Relaxed crystal structures

CaBPO5 (P3121), relaxed in r2SCAN:
{"group": "P3_121", "cell": {"a": 6.623, "c": 6.723}, "sites": [["Ca", "3a", 0.3982, 0, "1/3"], ["B", "3a", 0.8977, 0, "1/3"], ["P", "3b", 0.4186, 0, "5/6"], ["O", "3b", 0.9521, 0, "5/6"], ["O", "6c", 0.1368, 0.6033, 0.3193], ["O", "6c", 0.158, 0.3502, 0.0403]]}

Ca2LaPI4 (P3m1), relaxed in r2SCAN:
{"group": "P3m1", "cell": {"a": 4.423, "c": 18.195}, "sites": [["P", "1a", 0, 0, 0], ["La", "1b", "1/3", "2/3", 0.0788], ["I", "1c", "2/3", "1/3", 0.1956], ["I", "1b", "1/3", "2/3", 0.4007], ["Ca", "1a", 0, 0, 0.5005], ["I", "1c", "2/3", "1/3", 0.5992], ["I", "1b", "1/3", "2/3", 0.8055], ["Ca", "1c", "2/3", "1/3", 0.9046]]}

Ca2AcPI4 (P3m1), relaxed in r2SCAN:
{"group": "P3m1", "cell": {"a": 4.498, "c": 18.23}, "sites": [["P", "1a", 0, 0, 0], ["Ac", "1b", "1/3", "2/3", 0.0837], ["I", "1c", "2/3", "1/3", 0.2058], ["I", "1b", "1/3", "2/3", 0.4096], ["Ca", "1a", 0, 0, 0.5074], ["I", "1c", "2/3", "1/3", 0.6039], ["I", "1b", "1/3", "2/3", 0.809], ["Ca", "1c", "2/3", "1/3", 0.906]]}

Ca2AlPCl4 (P-3m1), relaxed in r2SCAN:
{"group": "P-3m1", "cell": {"a": 3.956, "c": 31.516}, "sites": [["Ca", "1a", 0, 0, 0], ["P", "2d", "1/3", "2/3", 0.0595], ["Al", "2d", "2/3", "1/3", 0.0896], ["Cl", "2d", "2/3", "1/3", 0.1554], ["Cl", "2d", "1/3", "2/3", 0.2568], ["Ca", "2c", 0, 0, 0.3034], ["Cl", "2d", "2/3", "1/3", 0.3501], ["Cl", "2d", "1/3", "2/3", 0.4533], ["Ca", "1b", 0, 0, 0.5]]}

CaAcMgPI4 (P3m1), relaxed in r2SCAN:
{"group": "P3m1", "cell": {"a": 4.414, "c": 17.938}, "sites": [["P", "1a", 0, 0, 0], ["Ac", "1b", "1/3", "2/3", 0.0853], ["I", "1c", "2/3", "1/3", 0.2116], ["I", "1b", "1/3", "2/3", 0.4196], ["Ca", "1a", 0, 0, 0.5212], ["I", "1c", "2/3", "1/3", 0.6214], ["I", "1b", "1/3", "2/3", 0.8309], ["Mg", "1c", "2/3", "1/3", 0.9201]]}

Ca14Ac7P6NI28 (P3), relaxed in r2SCAN:
{"group": "P3", "cell": {"a": 11.858, "c": 18.279}, "sites": [["N", "1a", 0, 0, 0.0446], ["P", "3d", 0.2893, 0.8613, -0.0013], ["P", "3d", 0.7209, 0.1481, -0.0011], ["Ac", "3d", 0.1717, 0.215, 0.0801], ["Ac", "3d", 0.6129, 0.519, 0.086], ["Ac", "1b", "1/3", "2/3", 0.0843], ["Ca", "3d", 0.7837, 0.7303, 0.9016], ["Ca", "3d", 0.376, 0.4727, 0.9086], ["Ca", "1c", "2/3", "1/3", 0.9076], ["I", "3d", 0.8058, 0.7567, 0.2066], ["I", "3d", 0.3702, 0.4674, 0.203], ["I", "1c", "2/3", "1/3", 0.2082], ["I", "3d", 0.1811, 0.2266, 0.8178], ["I", "3d", 0.6018, 0.5062, 0.8024], ["I", "1b", "1/3", "2/3", 0.81], ["I", "3d", 0.1898, 0.2376, 0.4093], ["I", "3d", 0.6187, 0.5237, 0.409], ["I", "1b", "1/3", "2/3", 0.4089], ["Ca", "1a", 0, 0, 0.5074], ["Ca", "3d", 0.2861, 0.8572, 0.5067], ["Ca", "3d", 0.7145, 0.1427, 0.5065], ["I", "3d", 0.8092, 0.7615, 0.6042], ["I", "3d", 0.3802, 0.4757, 0.6036], ["I", "1c", "2/3", "1/3", 0.6029]]}

Ca2AcPI4 (P21/m), relaxed in r2SCAN:
{"group": "P2_1/m", "cell": {"a": 7.721, "b": 4.491, "c": 18.368, "beta": 89.81}, "sites": [["P", "2e", 0.2471, 0.25, -0.0014], ["Ac", "2e", 0.9119, 0.25, 0.0923], ["Ca", "2e", 0.5831, 0.25, 0.9153], ["I", "2e", 0.5579, 0.25, 0.1947], ["I", "2e", 0.9002, 0.25, 0.7971], ["Ca", "2e", 0.2502, 0.25, 0.4998], ["I", "2e", 0.9163, 0.25, 0.403], ["I", "2e", 0.5827, 0.25, 0.597]]}

Ca10Ac5P4NI20 (P1), relaxed in r2SCAN:
{"group": "P1", "cell": {"a": 11.817, "b": 16.068, "c": 18.281, "alpha": 89.58, "beta": 90.06, "gamma": 114.19}, "sites": [["Ac", "1a", 0.0833, 0.8833, 0.075], ["Ac", "1a", 0.1588, 0.1526, 0.0809], ["Ac", "1a", 0.4665, 0.0575, 0.0867], ["Ac", "1a", 0.8023, 0.9694, 0.08], ["Ac", "1a", 0.3617, 0.7919, 0.0616], ["Ac", "1a", 0.6646, 0.6695, 0.0841], ["Ac", "1a", 0.9664, 0.5699, 0.0857], ["Ac", "1a", 0.2653, 0.4692, 0.0837], ["Ac", "1a", 0.5638, 0.3634, 0.0872], ["Ac", "1a", 0.8678, 0.2657, 0.087], ["N", "1a", 0.0141, 1.0034, 0.0419], ["N", "1a", 0.3061, 0.9244, 0.0259], ["P", "1a", 0.6106, 0.8059, 0.9926], ["P", "1a", 0.8973, 0.6996, 0.9958], ["P", "1a", 0.1949, 0.6031, 0.9956], ["P", "1a", 0.4992, 0.5003, 1.0004], ["P", "1a", 0.8004, 0.4009, 1.0018], ["P", "1a", 0.099, 0.3005, 0.9997], ["P", "1a", 0.4076, 0.1969, 1.0018], ["P", "1a", 0.7131, 0.1008, 0.9974], ["Ca", "1a", 0.8166, 0.812, 0.8988], ["Ca", "1a", 0.1011, 0.7071, 0.8975], ["Ca", "1a", 0.4312, 0.6314, 0.9062], ["Ca", "1a", 0.7257, 0.5277, 0.9079], ["Ca", "1a", 0.0306, 0.4325, 0.9075], ["Ca", "1a", 0.3344, 0.3319, 0.9097], ["Ca", "1a", 0.6388, 0.2351, 0.9097], ["Ca", "1a", 0.939, 0.1502, 0.9034], ["Ca", "1a", 0.2765, 0.0233, 0.921], ["Ca", "1a", 0.5816, 0.9474, 0.8995], ["I", "1a", 0.8447, 0.8281, 0.2039], ["I", "1a", 0.145, 0.7409, 0.1969], ["I", "1a", 0.4252, 0.6453, 0.1934], ["I", "1a", 0.7305, 0.5332, 0.2063], ["I", "1a", 0.0339, 0.4345, 0.2069], ["I", "1a", 0.3273, 0.3312, 0.2036], ["I", "1a", 0.6353, 0.2317, 0.2085], ["I", "1a", 0.9367, 0.1328, 0.2082], ["I", "1a", 0.2401, 0.0331, 0.2093], ["I", "1a", 0.5455, 0.9242, 0.198], ["I", "1a", 0.1747, 0.152, 0.8276], ["I", "1a", 0.4842, 0.0675, 0.8076], ["I", "1a", 0.8044, 0.9737, 0.8059], ["I", "1a", 0.0782, 0.874, 0.8254], ["I", "1a", 0.3653, 0.7808, 0.8257], ["I", "1a", 0.6549, 0.6564, 0.8006], ["I", "1a", 0.948, 0.5531, 0.799], ["I", "1a", 0.2645, 0.4656, 0.8094], ["I", "1a", 0.5629, 0.3632, 0.8092], ["I", "1a", 0.867, 0.2724, 0.803], ["Ca", "1a", 0.0028, -0.0003, 0.5067], ["Ca", "1a", 0.3024, 0.8996, 0.5071], ["Ca", "1a", 0.6019, 0.7994, 0.5059], ["Ca", "1a", 0.9017, 0.6994, 0.5055], ["Ca", "1a", 0.202, 0.5999, 0.505], ["Ca", "1a", 0.5013, 0.4993, 0.5055], ["Ca", "1a", 0.802, 0.3995, 0.505], ["Ca", "1a", 0.1028, 0.2999, 0.5055], ["Ca", "1a", 0.4022, 0.1994, 0.5069], ["Ca", "1a", 0.7028, 0.0996, 0.5068], ["I", "1a", 0.1696, 0.1662, 0.4087], ["I", "1a", 0.4695, 0.0662, 0.4094], ["I", "1a", 0.7697, 0.9666, 0.4089], ["I", "1a", 0.0699, 0.8669, 0.4089], ["I", "1a", 0.3692, 0.7676, 0.4082], ["I", "1a", 0.6684, 0.6668, 0.4078], ["I", "1a", 0.969, 0.5672, 0.4072], ["I", "1a", 0.2691, 0.467, 0.4072], ["I", "1a", 0.5679, 0.3659, 0.408], ["I", "1a", 0.8691, 0.266, 0.4081], ["I", "1a", 0.8352, 0.832, 0.6035], ["I", "1a", 0.1345, 0.732, 0.6037], ["I", "1a", 0.434, 0.6325, 0.6028], ["I", "1a", 0.7344, 0.5321, 0.602], ["I", "1a", 0.0353, 0.433, 0.602], ["I", "1a", 0.3349, 0.3328, 0.6035], ["I", "1a", 0.636, 0.2331, 0.6033], ["I", "1a", 0.9366, 0.1333, 0.6036], ["I", "1a", 0.2353, 0.0324, 0.6047], ["I", "1a", 0.536, 0.9322, 0.6044]]}

Ca2AcPBr4 (P3m1), relaxed in r2SCAN:
{"group": "P3m1", "cell": {"a": 4.374, "c": 16.423}, "sites": [["P", "1a", 0, 0, 0], ["Ac", "1b", "1/3", "2/3", 0.0965], ["Br", "1c", "2/3", "1/3", 0.216], ["Br", "1b", "1/3", "2/3", 0.4184], ["Ca", "1a", 0, 0, 0.5105], ["Br", "1c", "2/3", "1/3", 0.6007], ["Br", "1b", "1/3", "2/3", 0.8038], ["Ca", "1c", "2/3", "1/3", 0.8943]]}

Ca14Ac7P6NI28 (P1), relaxed in r2SCAN:
{"group": "P1", "cell": {"a": 11.784, "b": 11.751, "c": 18.362, "alpha": 89.79, "beta": 90.12, "gamma": 119.74}, "sites": [["Ac", "1a", 0.177, 0.221, 0.078], ["Ac", "1a", 0.6269, 0.5374, 0.0822], ["Ac", "1a", 0.4851, 0.1017, 0.0844], ["Ac", "1a", 0.9117, 0.392, 0.0835], ["Ac", "1a", 0.3409, 0.6777, 0.0857], ["Ac", "1a", 0.5393, 0.9199, 0.8994], ["Ac", "1a", 0.0951, 0.6242, 0.8981], ["N", "1a", 0.013, 0.0356, 0.013], ["P", "1a", 0.2926, 0.8687, -0.0099], ["P", "1a", 0.1495, 0.4397, -0.0037], ["P", "1a", 0.5794, 0.7253, -0.0074], ["P", "1a", 0.7235, 0.1499, -0.0045], ["P", "1a", 0.8636, 0.5853, -0.008], ["P", "1a", 0.4368, 0.2924, -0.0029], ["Ca", "1a", 0.7999, 0.9694, 0.0721], ["Ca", "1a", 0.0428, 0.851, 0.0641], ["Ca", "1a", 0.2524, 0.0659, 0.906], ["Ca", "1a", 0.9657, 0.1723, 0.9197], ["Ca", "1a", 0.8011, 0.7552, 0.9014], ["Ca", "1a", 0.3901, 0.4815, 0.9067], ["Ca", "1a", 0.672, 0.3413, 0.9048], ["I", "1a", 0.8306, 0.7858, 0.1872], ["I", "1a", 0.2335, 0.0365, 0.1948], ["I", "1a", 0.9492, 0.1908, 0.1979], ["I", "1a", 0.3838, 0.4791, 0.2004], ["I", "1a", 0.5505, 0.9148, 0.1954], ["I", "1a", 0.0976, 0.643, 0.1922], ["I", "1a", 0.6728, 0.3435, 0.2035], ["I", "1a", 0.1947, 0.2473, 0.8089], ["I", "1a", 0.7895, 0.9638, 0.7992], ["I", "1a", 0.0519, 0.8383, 0.8025], ["I", "1a", 0.6213, 0.5265, 0.8007], ["I", "1a", 0.4775, 0.1156, 0.7958], ["I", "1a", 0.8995, 0.363, 0.803], ["I", "1a", 0.3437, 0.6643, 0.7917], ["Ca", "1a", 0.0064, 0.007, 0.498], ["Ca", "1a", 0.2919, 0.8642, 0.4981], ["Ca", "1a", 0.1497, 0.4356, 0.4979], ["Ca", "1a", 0.5778, 0.7215, 0.498], ["Ca", "1a", 0.7215, 0.1504, 0.4977], ["Ca", "1a", 0.8637, 0.5786, 0.4979], ["Ca", "1a", 0.4353, 0.2927, 0.4975], ["I", "1a", 0.1968, 0.245, 0.4001], ["I", "1a", 0.7684, 0.9594, 0.4004], ["I", "1a", 0.0539, 0.8167, 0.4005], ["I", "1a", 0.6259, 0.5318, 0.4001], ["I", "1a", 0.4827, 0.1019, 0.4001], ["I", "1a", 0.912, 0.3888, 0.4002], ["I", "1a", 0.3397, 0.6743, 0.4004], ["I", "1a", 0.8158, 0.7686, 0.5956], ["I", "1a", 0.2447, 0.055, 0.5954], ["I", "1a", 0.9594, 0.1977, 0.5954], ["I", "1a", 0.3877, 0.4825, 0.5951], ["I", "1a", 0.5307, 0.9123, 0.5956], ["I", "1a", 0.1016, 0.6259, 0.5959], ["I", "1a", 0.6733, 0.3403, 0.595]]}

Ca18Ac9P8NBr36 (P3m1), relaxed in r2SCAN:
{"group": "P3m1", "cell": {"a": 13.072, "c": 16.478}, "sites": [["N", "1a", 0, 0, 0.0479], ["P", "6e", 0.3336, 0.0027, 0.9981], ["P", "1b", "1/3", "2/3", -0.0007], ["P", "1c", "2/3", "1/3", 0.0004], ["Ac", "3d", 0.1018, 0.8982, 0.0925], ["Ac", "3d", 0.7778, 0.2222, 0.098], ["Ac", "3d", 0.4446, 0.5554, 0.0962], ["Ca", "3d", 0.8782, 0.1218, 0.8906], ["Ca", "3d", 0.2217, 0.7783, 0.8956], ["Ca", "3d", 0.5558, 0.4442, 0.8954], ["Br", "3d", 0.8871, 0.1129, 0.2177], ["Br", "3d", 0.2194, 0.7806, 0.2111], ["Br", "3d", 0.5549, 0.4451, 0.2167], ["Br", "3d", 0.1059, 0.8941, 0.8118], ["Br", "3d", 0.7729, 0.2271, 0.7974], ["Br", "3d", 0.4445, 0.5555, 0.804], ["Ca", "1a", 0, 0, 0.5101], ["Ca", "6e", 0.3332, -0.0002, 0.5095], ["Ca", "1b", "1/3", "2/3", 0.5113], ["Ca", "1c", "2/3", "1/3", 0.51], ["Br", "3d", 0.1109, 0.8891, 0.418], ["Br", "3d", 0.4439, 0.5561, 0.4181], ["Br", "3d", 0.7777, 0.2223, 0.4179], ["Br", "3d", 0.8888, 0.1112, 0.6008], ["Br", "3d", 0.2217, 0.7783, 0.6011], ["Br", "3d", 0.5553, 0.4447, 0.5999]]}

Ca2AcPI4 (P3m1), relaxed in HSEsol:
{"group": "P3m1", "cell": {"a": 4.446, "c": 17.935}, "sites": [["P", "1a", 0, 0, 0], ["Ac", "1b", "1/3", "2/3", 0.0844], ["I", "1c", "2/3", "1/3", 0.2068], ["I", "1b", "1/3", "2/3", 0.4086], ["Ca", "1a", 0, 0, 0.5072], ["I", "1c", "2/3", "1/3", 0.6044], ["I", "1b", "1/3", "2/3", 0.8079], ["Ca", "1c", "2/3", "1/3", 0.9057]]}
